Relaxed structures: P63mc CdSe(11-20) on Pm-3m K3AuO(110)

2 cells of CdSe(11-20) on 3 of K3AuO(110), with [0001] along [1-10]; the film is strained by +4.0% and +3.8% in the plane and −3.6% along its normal. The learned potential PET-MAD placed the film on the substrate, for up to three pairs of terminations. DFT then relaxed up to 6 Å on each side of the interface, with the rest of the substrate held and the rest of the film rigid, and the same atoms of each slab alone.

The interface (18 Au, 44 Cd, 54 K, 18 O and 44 Se atoms), relaxed in r2SCAN+rVV10:
178
Lattice="0 7.3334 0 -15.5564 0 0 0 0 57.6" pbc="T T F"
K -12.969 2.063 6.641
K -7.783 2.063 6.641
K -2.598 2.063 6.641
O -12.966 0.08 8.035
O -7.781 0.08 8.035
O -2.595 0.08 8.035
K -15.554 6.961 8.005
K -10.369 6.961 8.005
K -5.183 6.961 8.005
Au -10.375 3.418 8.279
Au -5.19 3.418 8.279
Au -0.004 3.418 8.279
K -12.967 5.343 9.696
K -7.781 5.343 9.696
K -2.596 5.343 9.696
K -12.964 1.646 10.085
K -7.779 1.646 10.085
K -2.593 1.646 10.085
Au -10.371 0 11.711
Au -5.186 0 11.711
Au 0 0 11.711
O -12.964 3.667 11.711
K -10.371 3.667 11.711
O -7.778 3.667 11.711
K -5.186 3.667 11.711
O -2.593 3.667 11.711
K 0 3.667 11.711
K -12.964 1.833 13.544
K -7.778 1.833 13.544
K -2.593 1.833 13.544
K -12.964 5.5 13.544
K -7.778 5.5 13.544
K -2.593 5.5 13.544
O -12.964 0 15.378
K -10.371 0 15.378
O -7.778 0 15.378
K -5.186 0 15.378
O -2.593 0 15.378
K 0 0 15.378
Au -10.371 3.667 15.378
Au -5.186 3.667 15.378
Au 0 3.667 15.378
K -12.964 1.833 17.211
K -7.778 1.833 17.211
K -2.593 1.833 17.211
K -12.964 5.5 17.211
K -7.778 5.5 17.211
K -2.593 5.5 17.211
Au -10.371 0 19.044
Au -5.186 0 19.044
Au 0 0 19.044
O -12.964 3.667 19.044
K -10.371 3.667 19.044
O -7.778 3.667 19.044
K -5.186 3.667 19.044
O -2.593 3.667 19.044
K 0 3.667 19.044
K -12.964 1.833 20.878
K -7.778 1.833 20.878
K -2.593 1.833 20.878
K -12.964 5.5 20.878
K -7.778 5.5 20.878
K -2.593 5.5 20.878
K -5.183 0.046 22.623
Au -15.539 3.619 22.622
Au -10.396 3.61 22.609
Au -5.188 3.607 22.572
O -7.788 0.004 22.669
O -2.578 7.329 22.705
K -15.536 0.015 22.786
O -12.961 0.007 22.764
K -10.387 0.015 22.764
K -2.606 5.232 24.281
K -7.803 5.28 24.291
K -12.936 5.314 24.492
K -7.834 1.661 24.72
K -2.544 1.668 24.749
K -12.929 1.684 24.911
Au -5.21 7.097 25.846
Au -10.326 7.044 26.205
Au -0.003 7.113 26.215
O -7.699 3.728 26.272
O -2.67 3.736 26.354
O -12.946 3.772 26.536
K -5.19 3.07 26.656
K -10.279 3.319 26.844
K -0.067 3.315 26.878
K -2.772 5.891 27.538
K -7.534 5.764 27.632
K -13.069 5.726 28.051
Se -11.707 0.898 29.888
Se -3.744 0.893 29.871
Se -1.046 4.654 30.001
Se -9.189 4.568 30.055
Cd -3.259 3.362 30.49
Cd -11.365 3.313 30.683
Cd -9.549 7.063 30.71
Cd -1.537 7.125 30.691
Se -5.126 4.62 31.934
Cd -5.078 0.014 32.015
Se -7.626 0.96 32.023
Cd -12.881 0.09 32.132
Cd -7.67 3.671 32.057
Se -15.389 1.046 32.196
Cd -15.469 3.744 32.219
Se -12.976 4.707 32.18
Se -3.778 1.046 34.132
Cd -8.938 0.088 34.224
Se -11.467 1.061 34.181
Cd -3.867 3.759 34.179
Se -8.999 4.713 34.156
Se -1.341 4.732 34.224
Cd -1.266 0.097 34.291
Cd -11.511 3.769 34.273
Cd -12.88 0.126 36.278
Cd -5.102 0.126 36.278
Se -15.4 1.085 36.279
Se -7.622 1.085 36.279
Cd -15.443 3.794 36.276
Cd -7.665 3.794 36.276
Se -12.924 4.752 36.275
Se -5.145 4.752 36.275
Cd -8.991 0.126 38.363
Cd -1.213 0.126 38.363
Se -11.511 1.085 38.364
Se -3.733 1.085 38.364
Cd -11.554 3.794 38.362
Cd -3.776 3.794 38.362
Se -9.034 4.752 38.361
Se -1.256 4.752 38.361
Cd -12.88 0.126 40.449
Cd -5.102 0.126 40.449
Cd -15.443 3.794 40.448
Cd -7.665 3.794 40.448
Se -12.924 4.752 40.447
Se -5.145 4.752 40.447
Se -15.4 1.085 40.45
Se -7.622 1.085 40.45
Cd -8.991 0.126 42.535
Cd -1.213 0.126 42.535
Se -11.511 1.085 42.536
Se -3.733 1.085 42.536
Cd -11.554 3.794 42.533
Cd -3.776 3.794 42.533
Se -9.034 4.752 42.533
Se -1.256 4.752 42.533
Cd -12.88 0.126 44.621
Cd -5.102 0.126 44.621
Se -15.4 1.085 44.622
Se -7.622 1.085 44.622
Cd -15.443 3.794 44.619
Cd -7.665 3.794 44.619
Se -12.924 4.752 44.619
Se -5.145 4.752 44.619
Cd -8.988 0.089 46.66
Cd -1.21 0.089 46.66
Se -11.509 1.052 46.72
Se -3.731 1.052 46.72
Cd -11.556 3.756 46.658
Cd -3.777 3.756 46.658
Se -9.037 4.718 46.718
Se -1.258 4.718 46.718
Se -15.405 1.018 48.784
Se -7.626 1.018 48.784
Se -12.921 4.684 48.783
Se -5.142 4.684 48.783
Cd -12.872 0.075 48.85
Cd -5.093 0.075 48.85
Cd -15.449 3.745 48.85
Cd -7.671 3.745 48.85
Cd -11.14 3.419 50.277
Cd -3.361 3.419 50.277
Cd -9.403 7.092 50.281
Cd -1.625 7.092 50.281
Se -11.582 0.967 50.965
Se -3.804 0.967 50.965
Se -8.966 4.638 50.959
Se -1.188 4.638 50.959

The strained slab of P63mc CdSe(11-20) alone (44 Cd and 44 Se atoms), relaxed in r2SCAN+rVV10:
88
Lattice="0 7.3334 0 -15.5564 0 0 0 0 34.56" pbc="T T F"
Se -11.583 0.988 6.768
Se -3.803 0.989 6.767
Se -8.969 4.659 6.767
Se -1.191 4.659 6.769
Cd -11.142 3.44 7.452
Cd -3.362 3.44 7.452
Cd -9.407 7.112 7.451
Cd -1.627 7.112 7.451
Cd -12.875 0.098 8.88
Cd -5.096 0.098 8.879
Se -15.408 1.044 8.945
Se -7.629 1.044 8.945
Cd -15.448 3.769 8.876
Cd -7.671 3.769 8.876
Se -12.919 4.707 8.945
Se -5.141 4.708 8.945
Se -11.511 1.07 11.01
Se -3.733 1.071 11.01
Se -9.038 4.739 11.008
Se -1.26 4.738 11.008
Cd -8.99 0.11 11.066
Cd -1.212 0.11 11.066
Cd -11.556 3.775 11.065
Cd -3.778 3.776 11.065
Cd -12.883 0.147 13.106
Cd -5.105 0.147 13.106
Se -15.403 1.107 13.107
Se -7.625 1.107 13.107
Cd -15.446 3.815 13.104
Cd -7.668 3.815 13.104
Se -12.927 4.773 13.104
Se -5.149 4.773 13.104
Cd -8.994 0.147 15.192
Cd -1.216 0.147 15.192
Se -11.514 1.107 15.193
Se -3.736 1.107 15.193
Cd -11.557 3.815 15.19
Cd -3.779 3.815 15.19
Se -9.038 4.773 15.19
Se -1.26 4.773 15.19
Cd -12.883 0.147 17.278
Cd -5.105 0.147 17.278
Se -15.403 1.107 17.279
Se -7.625 1.107 17.279
Cd -15.446 3.815 17.276
Cd -7.668 3.815 17.276
Se -12.927 4.773 17.275
Se -5.149 4.773 17.275
Cd -8.994 0.147 19.363
Cd -1.216 0.147 19.363
Se -11.514 1.107 19.365
Se -3.736 1.107 19.365
Cd -11.557 3.815 19.362
Cd -3.779 3.815 19.362
Se -9.038 4.773 19.361
Se -1.26 4.773 19.361
Cd -12.883 0.147 21.449
Cd -5.105 0.147 21.449
Cd -15.446 3.815 21.448
Cd -7.668 3.815 21.448
Se -12.927 4.773 21.447
Se -5.149 4.773 21.447
Se -15.403 1.107 21.45
Se -7.625 1.107 21.45
Cd -8.991 0.11 23.489
Cd -1.213 0.11 23.489
Se -11.512 1.073 23.548
Se -3.734 1.073 23.548
Cd -11.559 3.778 23.487
Cd -3.781 3.778 23.487
Se -9.04 4.739 23.547
Se -1.262 4.739 23.547
Se -15.408 1.039 25.613
Se -7.63 1.039 25.613
Se -12.924 4.705 25.611
Se -5.146 4.705 25.611
Cd -12.875 0.097 25.679
Cd -5.097 0.097 25.679
Cd -15.453 3.766 25.679
Cd -7.675 3.766 25.679
Cd -11.143 3.441 27.106
Cd -3.365 3.441 27.106
Cd -9.407 7.113 27.109
Cd -1.629 7.113 27.109
Se -11.585 0.989 27.793
Se -3.807 0.989 27.793
Se -8.97 4.66 27.787
Se -1.192 4.66 27.787
